Relaxed structures from a DFT study of a Ge dangling bond (backed by two Si and one Ge) near the interface of SiO2 on relaxed Si0.5Ge0.5(001)

They can include metastable forms and reference structures, such as a clean host or a free molecule. Learned potentials proposed many of the starting structures, and made any amorphous part.

A reaction's end (Ge47H5O72Si89, net moment 1 μB), relaxed in HSE06:
213
Lattice="11.1006 0 0 0 11.1006 0 0.0499 0.6202 30.3851" pbc="T T T"
O 10.392 5.547 0.147
O 10.961 0.361 0.354
O 5.407 9.197 0.416
Ge 1.668 7.315 0.51
O 3.553 10.959 0.465
Ge 6.649 1.203 0.573
Si 4.691 4.802 0.743
Si 0.971 1.472 0.803
Si 6.618 6.298 0.776
Si 9.933 10.279 0.831
Si 9.508 4.436 0.935
Si 5.867 8.316 1.723
Si 2.721 0.328 1.83
Si 2.849 5.753 1.913
Ge 5.624 2.955 1.962
Ge 0.106 8.572 1.956
Si 8.242 0.182 2.064
Ge 10.993 3.042 2.121
Si 8.195 5.646 2.356
Ge 4.241 7.203 3.244
Ge 4.123 1.59 3.316
Si 1.464 4.388 3.333
Si 6.989 9.752 3.313
Si 1.541 9.908 3.315
Ge 9.732 7.18 3.374
Ge 9.609 1.583 3.477
Si 6.935 4.176 3.589
Ge 0.046 0.132 4.712
Si 2.787 3 4.734
Ge 0.038 5.722 4.738
Si 2.867 8.548 4.714
Ge 5.542 11.185 4.656
Ge 5.51 5.696 4.758
Si 8.373 8.532 4.784
Si 8.334 2.925 4.947
Ge 1.436 1.569 6.117
Ge 1.471 7.135 6.107
Ge 6.998 7.087 6.127
Si 4.169 9.891 6.134
Si 9.734 9.892 6.145
Ge 6.939 1.461 6.171
Si 4.117 4.344 6.158
Si 9.74 4.356 6.176
Ge 0.044 2.977 7.535
Ge 5.554 2.959 7.517
Si 2.771 5.702 7.53
Si 8.352 5.693 7.535
Ge 0.047 8.531 7.524
Ge 5.589 8.532 7.508
Si 2.799 11.248 7.508
Si 8.356 11.211 7.541
Ge 9.715 1.549 8.905
Ge 4.142 1.556 8.92
Si 1.436 4.339 8.925
Si 6.994 4.315 8.905
Ge 4.159 7.113 8.889
Ge 9.708 7.112 8.913
Si 1.455 9.892 8.919
Si 6.993 9.873 8.919
Si 2.8 2.985 10.298
Si 8.364 2.962 10.285
Ge 5.567 5.688 10.275
Ge 11.106 5.674 10.302
Si 2.811 8.516 10.295
Si 8.331 8.518 10.292
Ge 0.041 11.249 10.312
Ge 5.59 11.252 10.301
Ge 1.458 1.592 11.711
Ge 7.014 1.58 11.702
Si 4.157 4.341 11.676
Si 9.701 4.306 11.694
Ge 1.445 7.075 11.675
Ge 6.969 7.105 11.683
Si 4.179 9.878 11.669
Si 9.692 9.875 11.65
Si 8.321 5.667 13.039
Ge 11.077 8.481 12.999
Si 2.855 11.259 13.04
Ge 0.037 3.005 13.123
Ge 5.608 3.048 13.067
Si 2.782 5.644 13.089
Ge 5.544 8.507 13.093
Si 8.378 11.239 13.064
Si 1.401 9.881 14.276
Ge 4.264 1.58 14.432
Ge 9.713 7.003 14.418
Si 7.035 9.846 14.42
Ge 9.71 1.575 14.48
Si 6.948 4.445 14.519
Ge 4.077 7.089 14.479
Si 1.46 4.322 14.573
Si 2.623 8.52 15.737
Si 8.328 3.032 15.812
Si 8.389 8.463 15.772
Ge 0.092 11.215 15.771
Ge 5.721 11.243 15.816
Si 2.83 2.866 15.896
Ge 0.056 5.742 15.969
Ge 5.524 5.835 15.966
Ge 3.753 10.257 16.865
Si 2.018 0.851 16.973
Si 10.196 9.41 16.952
Si 0.831 7.756 17.102
Si 7.137 1.564 17.165
Si 4.226 4.255 17.245
Ge 9.832 4.151 17.33
Si 6.965 7.312 17.272
H 10.823 3.077 17.804
O 8.356 0.928 18.091
O 7.663 6.195 18.216
O 6.386 8.445 18.32
H 3.944 9.874 18.327
Si 5.49 2.63 18.412
O 3.285 5.066 18.364
O 9.796 9.85 18.492
O 1.828 0.752 18.632
O 4.323 1.546 18.809
O 1.042 7.651 18.75
Si 8.807 5.446 19.067
Si 8.909 10.996 19.204
O 0.885 5.184 19.52
Si 2.892 1.548 19.558
O 2.24 3.004 19.632
Si 2.369 4.582 19.611
O 9.836 6.581 19.621
O 6.143 3.109 19.814
Si 0.333 6.673 19.828
Si 6.552 9.083 19.8
O 7.592 10.311 19.852
O 9.842 0.657 20.305
O 5.107 9.611 20.332
O 8.096 4.754 20.355
Si 6.663 4.199 20.865
O 5.551 5.368 20.939
O 7.058 7.963 20.872
O 3.164 1.023 21.045
O 2.971 5.01 21.035
O 3.895 7.42 21.109
O 0.675 7.11 21.339
Si 4.179 5.902 21.582
Si 4.319 8.908 21.569
Si 10.416 11.396 21.783
O 3.023 9.734 22.032
O 9.937 9.879 22.016
O 0.916 11.417 22.034
Si 2.512 11.262 22.232
O 6.83 3.455 22.276
Si 6.829 7.962 22.477
O 5.418 8.726 22.766
O 9.749 1.267 22.873
Si 0.525 6.877 22.926
O 6.827 6.459 23.046
O 4.166 5.791 23.193
O 11.006 5.435 23.294
O 7.998 8.702 23.256
Si 9.537 9.095 23.355
O 10.584 7.914 23.555
O 3.05 0.65 23.676
O 1.939 7.057 23.671
Si 6.512 3.039 23.798
O 5.123 2.241 23.923
Si 9.239 1.957 24.233
O 9.761 3.455 24.221
O 7.632 1.99 24.285
Si 3.188 6.324 24.37
Si 10.078 4.977 24.535
Si 7.129 5.909 24.541
Si 4.01 1.409 24.739
O 6.518 4.411 24.676
O 8.727 5.843 24.692
O 9.594 9.993 24.657
O 2.741 5.06 25.25
O 3.939 7.391 25.314
O 3.106 2.483 25.523
O 9.78 1.243 25.579
O 6.509 6.959 25.613
O 4.67 11.516 25.848
O 10.861 5.103 25.932
Si 10.145 10.807 25.891
O 0.647 10.626 26.033
Si 3.146 3.896 26.279
Si 5.179 7.567 26.337
O 5.248 9.126 26.774
O 4.574 4.178 26.973
Si 4.492 10.522 27.128
O 9.462 10.235 27.242
O 2.903 10.28 27.326
H 7.667 1.577 27.422
Si 1.431 10.893 27.427
O 2.118 3.852 27.494
Si 10.589 5.016 27.512
H 7.239 2.158 27.604
O 1.362 1.37 27.699
O 4.961 6.686 27.675
O 9.084 5.512 27.859
O 10.787 3.492 28.062
Si 5.135 5.141 28.137
O 0.547 6.02 28.226
Si 1.161 2.846 28.286
O 6.675 4.681 28.302
Si 10.15 9.687 28.599
O 0.612 10.148 28.605
O 5.011 11.138 28.551
O 10.195 8.091 28.755
Si 7.956 5.356 29.001
Si 0.137 7.03 29.424
O 4.389 4.996 29.565
O 7.436 6.757 29.676
O 1.569 2.829 29.84
O 9.332 10.314 29.834
O 8.56 4.396 30.178
Si 5.066 11.268 30.189
H 2.75 8.925 30.356

A reaction's end (Ge47H5O72Si89, net moment 1 μB), relaxed in HSE06:
213
Lattice="11.1006 0 0 0 11.1006 0 0.0499 0.6202 30.3851" pbc="T T T"
O 10.422 5.553 0.162
O 5.627 9.24 0.2
O 10.987 0.371 0.391
Ge 6.661 1.209 0.541
Ge 1.673 7.334 0.513
O 3.633 10.855 0.517
Si 4.654 4.772 0.738
Si 1.013 1.47 0.815
Si 6.556 6.24 0.771
Si 9.921 10.305 0.822
Si 9.523 4.442 0.932
H 7.97 8.606 0.961
Si 6.519 8.486 1.344
Si 2.755 0.289 1.828
Si 2.829 5.747 1.91
Ge 0.083 8.574 1.942
Ge 5.617 2.937 1.951
Si 8.231 0.191 2.087
Ge 11.004 3.036 2.125
Si 8.175 5.632 2.345
Ge 4.118 1.587 3.314
Si 1.449 4.39 3.344
Si 6.956 9.768 3.339
Si 1.527 9.898 3.308
Ge 4.167 7.092 3.383
Ge 9.712 7.178 3.359
Ge 9.607 1.591 3.477
Si 6.933 4.156 3.584
Ge 0.034 0.126 4.708
Si 2.78 2.994 4.73
Ge 0.013 5.722 4.739
Si 2.822 8.541 4.746
Ge 5.503 11.179 4.675
Ge 5.521 5.643 4.808
Si 8.36 8.534 4.775
Si 8.326 2.914 4.952
Ge 1.423 1.564 6.113
Ge 1.433 7.121 6.134
Ge 6.993 7.088 6.132
Si 9.72 9.886 6.145
Ge 6.927 1.448 6.175
Si 4.101 4.31 6.188
Si 9.722 4.352 6.181
Si 4.139 9.882 6.152
Ge 5.544 2.934 7.539
Ge 0.032 2.973 7.534
Si 2.757 5.693 7.538
Si 8.338 5.692 7.544
Ge 0.017 8.528 7.543
Ge 5.573 8.524 7.512
Si 2.776 11.245 7.519
Si 8.343 11.202 7.545
Ge 4.124 1.541 8.937
Ge 9.701 1.546 8.906
Si 1.42 4.331 8.932
Si 6.979 4.312 8.911
Ge 4.143 7.108 8.895
Ge 9.686 7.106 8.931
Si 1.433 9.889 8.928
Si 6.978 9.868 8.924
Si 2.785 2.981 10.306
Si 8.352 2.96 10.288
Ge 5.551 5.684 10.281
Ge 11.093 5.67 10.309
Si 2.794 8.513 10.299
Si 8.31 8.515 10.302
Ge 0.022 11.249 10.319
Ge 5.576 11.242 10.312
Ge 1.44 1.59 11.718
Ge 6.999 1.58 11.704
Si 4.14 4.339 11.681
Si 9.686 4.304 11.699
Ge 1.43 7.073 11.679
Ge 6.949 7.103 11.691
Si 4.162 9.873 11.677
Si 9.674 9.874 11.657
Si 8.306 5.668 13.042
Ge 11.062 8.481 13.002
Si 2.839 11.259 13.045
Ge 0.021 3.005 13.129
Ge 5.594 3.048 13.069
Si 2.766 5.645 13.093
Ge 5.526 8.506 13.101
Si 8.361 11.241 13.068
Si 1.384 9.882 14.28
Ge 4.248 1.582 14.433
Ge 9.697 7.005 14.422
Si 7.018 9.85 14.423
Ge 9.692 1.576 14.484
Si 6.932 4.447 14.52
Ge 4.06 7.089 14.485
Si 1.444 4.325 14.575
Si 2.606 8.522 15.74
Si 8.313 3.038 15.813
Si 8.375 8.47 15.773
Ge 0.074 11.218 15.772
Ge 5.704 11.247 15.819
Si 2.815 2.872 15.896
Ge 0.042 5.746 15.972
Ge 5.511 5.838 15.968
Ge 3.736 10.261 16.867
Si 2.001 0.855 16.968
Si 10.18 9.415 16.956
Si 0.815 7.761 17.105
Si 7.121 1.572 17.163
Si 4.211 4.262 17.244
Ge 9.818 4.156 17.331
Si 6.949 7.321 17.271
H 10.807 3.082 17.807
O 8.342 0.933 18.083
O 7.654 6.209 18.214
O 6.366 8.454 18.317
H 3.922 9.879 18.33
Si 5.474 2.638 18.411
O 3.273 5.077 18.363
O 9.778 9.856 18.495
O 1.81 0.761 18.627
O 4.309 1.55 18.801
O 1.03 7.658 18.753
Si 8.796 5.457 19.065
Si 8.89 11.006 19.201
Si 2.877 1.555 19.55
O 0.874 5.191 19.521
O 2.229 3.012 19.626
Si 2.358 4.59 19.611
O 9.826 6.587 19.624
O 6.119 3.123 19.815
Si 0.323 6.679 19.832
Si 6.532 9.095 19.796
O 7.57 10.324 19.846
O 9.82 0.676 20.298
O 8.081 4.762 20.348
O 5.087 9.621 20.33
Si 6.647 4.216 20.86
O 5.539 5.389 20.936
O 7.041 7.977 20.868
O 3.148 1.026 21.033
O 2.962 5.015 21.036
O 3.873 7.432 21.105
O 0.669 7.113 21.342
Si 4.165 5.917 21.581
Si 4.298 8.919 21.567
Si 10.394 11.41 21.775
O 3.002 9.745 22.032
O 9.925 9.886 21.991
O 0.895 11.435 22.024
Si 2.49 11.274 22.223
O 6.82 3.478 22.272
Si 6.815 7.977 22.473
O 5.399 8.734 22.762
O 9.72 1.273 22.869
Si 0.515 6.885 22.93
O 6.823 6.475 23.043
O 4.156 5.813 23.192
O 7.984 8.724 23.246
O 10.997 5.444 23.3
Si 9.525 9.109 23.335
O 10.567 7.926 23.545
O 3.027 0.676 23.66
O 1.926 7.069 23.68
Si 6.49 3.065 23.791
O 5.088 2.288 23.902
Si 9.204 1.969 24.226
O 9.723 3.469 24.204
O 7.596 2 24.28
Si 3.177 6.331 24.374
Si 10.062 4.983 24.535
Si 7.123 5.93 24.541
O 9.593 10.026 24.621
Si 3.996 1.428 24.717
O 6.511 4.433 24.675
O 8.722 5.864 24.698
O 2.728 5.054 25.236
O 3.926 7.387 25.332
O 3.092 2.476 25.537
O 9.738 1.263 25.579
O 6.503 6.984 25.607
O 4.689 11.518 25.787
O 10.851 5.087 25.931
Si 10.133 10.828 25.867
O 0.639 10.681 25.994
Si 3.136 3.9 26.275
Si 5.174 7.576 26.346
O 5.236 9.138 26.782
O 4.567 4.185 26.956
Si 4.489 10.553 27.085
O 9.469 10.21 27.204
O 2.899 10.317 27.265
Si 1.428 10.922 27.388
O 2.112 3.871 27.496
Si 10.581 5.037 27.513
O 1.341 1.39 27.705
O 4.979 6.682 27.68
O 9.07 5.525 27.845
O 10.79 3.525 28.095
Si 5.14 5.13 28.129
O 0.524 6.069 28.208
Si 1.162 2.865 28.298
O 6.674 4.642 28.29
O 4.979 11.237 28.487
Si 10.159 9.715 28.578
O 0.631 10.137 28.555
O 10.168 8.128 28.818
Si 7.948 5.336 28.988
Si 0.133 7.056 29.433
O 4.381 4.975 29.551
H 7.471 2.348 29.716
O 7.388 6.706 29.674
O 1.593 2.833 29.847
O 9.365 10.44 29.768
Si 5.115 11.302 30.125
O 8.598 4.405 30.161
H 2.764 8.942 30.377

A reaction's end (Ge47H3O72Si89, net moment 1 μB), relaxed in HSE06:
211
Lattice="11.1006 0 0 0 11.1006 0 0.0499 0.6202 30.3851" pbc="T T T"
O 10.396 5.54 0.134
O 10.961 0.363 0.343
O 5.406 9.198 0.402
Ge 1.666 7.314 0.498
O 3.553 10.962 0.452
Ge 6.65 1.204 0.556
Si 4.688 4.8 0.73
Si 0.97 1.475 0.796
Si 6.614 6.296 0.763
Si 9.933 10.281 0.82
Si 9.506 4.434 0.922
Si 5.865 8.316 1.709
Si 2.72 0.329 1.818
Ge 5.624 2.954 1.948
Si 2.847 5.752 1.9
Ge 0.105 8.572 1.943
Si 8.241 0.183 2.053
Ge 10.989 3.042 2.114
Si 8.193 5.647 2.342
Ge 4.238 7.203 3.231
Ge 4.123 1.591 3.304
Si 1.461 4.389 3.322
Si 6.986 9.753 3.3
Si 1.54 9.908 3.303
Ge 9.73 7.181 3.362
Ge 9.605 1.583 3.468
Si 6.934 4.177 3.576
Ge 5.54 11.185 4.644
Ge 0.044 0.132 4.7
Si 2.786 3.001 4.722
Ge 0.035 5.723 4.727
Ge 5.508 5.696 4.745
Si 2.865 8.548 4.702
Si 8.37 8.533 4.772
Si 8.331 2.926 4.937
Ge 1.434 1.57 6.105
Si 4.115 4.345 6.146
Ge 1.468 7.136 6.096
Ge 6.995 7.088 6.115
Si 4.166 9.892 6.122
Si 9.731 9.892 6.134
Ge 6.936 1.462 6.16
Si 9.737 4.357 6.165
Ge 0.042 2.978 7.524
Ge 5.551 2.961 7.507
Si 2.768 5.703 7.518
Si 8.349 5.694 7.524
Ge 0.044 8.531 7.514
Ge 5.586 8.532 7.496
Si 2.796 11.249 7.496
Si 8.353 11.212 7.53
Ge 4.139 1.557 8.909
Ge 9.712 1.55 8.894
Si 1.433 4.34 8.914
Si 6.991 4.317 8.894
Ge 4.156 7.114 8.879
Ge 9.704 7.113 8.903
Si 1.452 9.893 8.908
Si 6.99 9.874 8.908
Si 2.797 2.987 10.288
Si 8.361 2.963 10.275
Ge 5.563 5.69 10.264
Ge 11.103 5.675 10.291
Si 2.808 8.517 10.284
Si 8.328 8.52 10.281
Ge 0.037 11.251 10.301
Ge 5.587 11.253 10.29
Si 9.689 9.877 11.64
Ge 1.454 1.594 11.701
Ge 7.01 1.581 11.691
Si 4.153 4.342 11.666
Si 9.698 4.308 11.684
Ge 1.442 7.076 11.664
Ge 6.965 7.106 11.673
Si 4.175 9.88 11.659
Si 8.317 5.669 13.029
Ge 11.074 8.482 12.989
Si 2.851 11.261 13.031
Ge 0.033 3.006 13.113
Ge 5.604 3.05 13.056
Si 2.778 5.646 13.078
Ge 5.54 8.509 13.083
Si 8.374 11.24 13.054
Si 1.397 9.883 14.267
Ge 4.261 1.582 14.422
Ge 9.709 7.005 14.409
Si 7.031 9.847 14.411
Ge 9.705 1.576 14.47
Si 6.944 4.447 14.508
Ge 4.073 7.091 14.47
Si 1.456 4.324 14.563
Si 2.618 8.521 15.728
Si 8.323 3.034 15.802
Si 8.385 8.465 15.764
Ge 0.087 11.217 15.761
Ge 5.717 11.245 15.807
Si 2.826 2.868 15.886
Ge 0.052 5.744 15.96
Ge 5.52 5.836 15.956
Si 10.191 9.413 16.944
Ge 3.748 10.258 16.856
Si 2.013 0.852 16.962
Si 0.826 7.759 17.093
Si 7.133 1.567 17.156
Si 4.221 4.257 17.235
Ge 9.827 4.153 17.32
Si 6.96 7.313 17.263
H 10.818 3.079 17.794
O 8.352 0.932 18.083
O 7.656 6.196 18.209
O 6.38 8.446 18.312
H 3.938 9.875 18.318
Si 5.484 2.631 18.403
O 3.28 5.069 18.354
O 9.791 9.854 18.484
O 1.822 0.754 18.621
O 1.036 7.653 18.742
O 4.318 1.546 18.8
Si 8.802 5.447 19.058
Si 8.903 11 19.195
Si 2.886 1.549 19.548
O 0.88 5.186 19.511
O 2.235 3.006 19.62
Si 2.364 4.584 19.601
O 9.831 6.581 19.612
O 6.136 3.111 19.806
Si 0.328 6.675 19.82
Si 6.546 9.085 19.791
O 7.585 10.315 19.841
O 9.835 0.66 20.299
O 8.091 4.752 20.346
O 5.1 9.612 20.323
Si 6.658 4.201 20.857
O 5.548 5.371 20.931
O 7.054 7.969 20.864
O 3.155 1.024 21.034
O 2.968 5.011 21.025
O 3.889 7.422 21.1
O 0.669 7.111 21.331
Si 4.174 5.905 21.572
Si 4.311 8.91 21.559
Si 10.407 11.397 21.777
O 3.015 9.736 22.021
O 9.933 9.877 22.007
O 0.908 11.422 22.028
Si 2.504 11.264 22.223
O 6.823 3.456 22.267
Si 6.824 7.968 22.469
O 5.41 8.728 22.757
O 9.734 1.262 22.869
Si 0.517 6.876 22.918
O 6.824 6.463 23.036
O 4.161 5.794 23.183
O 7.991 8.71 23.25
O 10.998 5.434 23.284
Si 9.532 9.097 23.348
O 10.575 7.913 23.547
O 3.044 0.651 23.666
O 1.931 7.055 23.663
Si 6.501 3.044 23.79
O 5.109 2.251 23.915
Si 9.223 1.957 24.227
O 9.744 3.456 24.205
O 7.616 1.991 24.283
Si 3.181 6.322 24.361
Si 10.069 4.976 24.524
Si 7.124 5.913 24.531
O 9.594 9.998 24.647
Si 4.001 1.41 24.73
O 6.511 4.416 24.666
O 8.722 5.846 24.685
O 2.734 5.054 25.236
O 3.931 7.386 25.308
O 3.094 2.478 25.519
O 9.761 1.248 25.578
O 6.504 6.964 25.602
O 4.668 11.516 25.835
O 10.855 5.093 25.92
Si 10.134 10.813 25.885
O 0.638 10.642 26.026
Si 3.139 3.894 26.269
Si 5.173 7.565 26.328
O 5.239 9.124 26.766
O 4.569 4.175 26.959
Si 4.487 10.523 27.116
O 9.455 10.229 27.233
O 2.897 10.286 27.315
Si 1.425 10.899 27.42
O 2.113 3.856 27.487
Si 10.585 5.016 27.501
O 1.359 1.373 27.703
O 4.96 6.681 27.666
O 9.08 5.511 27.847
O 10.783 3.495 28.059
Si 5.134 5.134 28.124
O 0.542 6.025 28.208
Si 1.159 2.851 28.283
O 6.673 4.673 28.288
O 5.012 11.142 28.536
Si 10.144 9.686 28.59
O 0.607 10.146 28.594
O 10.187 8.091 28.752
Si 7.951 5.351 28.988
Si 0.134 7.029 29.412
O 4.389 4.99 29.552
O 7.431 6.752 29.662
O 1.567 2.839 29.837
O 9.329 10.317 29.825
O 8.558 4.393 30.166
Si 5.065 11.27 30.175
H 2.747 8.924 30.343
